Relaxed surfaces of GaLiP2S6 (R3)

Miller indices refer to the conventional cell with roughly a = 6.0 Å, c = 20.1 Å. A slab's termination, or an adsorbate's site, needn't be the most stable one. Unless it was free, the lattice is the bulk crystal's, which may come from another functional.

A (0001) slab (2 Ga, 2 Li, 4 P and 12 S atoms), relaxed in r2SCAN with the first 8 atoms held:
20
Lattice="5.9846 0 0 -2.9923 5.1828 0 0 0 23.979" pbc="T T F"
P 2.992 1.728 9.726
S 1.925 0.075 10.237
S 4.957 1.629 10.237
S 2.095 3.479 10.237
S 0.894 1.754 13.742
S -1.92 3.531 13.742
S 1.026 5.08 13.742
P 0 0 14.248
S 4.065 0.079 7.028
S 1.028 1.623 7.028
S 3.883 3.481 7.028
P 2.992 1.728 7.539
Ga 0 0 8.634
Li 0 3.455 8.627
Li 2.992 1.728 15.347
Ga 0 3.455 15.348
P 0 0 16.437
S -0.892 1.752 16.95
S 1.921 3.535 16.95
S -1.029 5.079 16.95
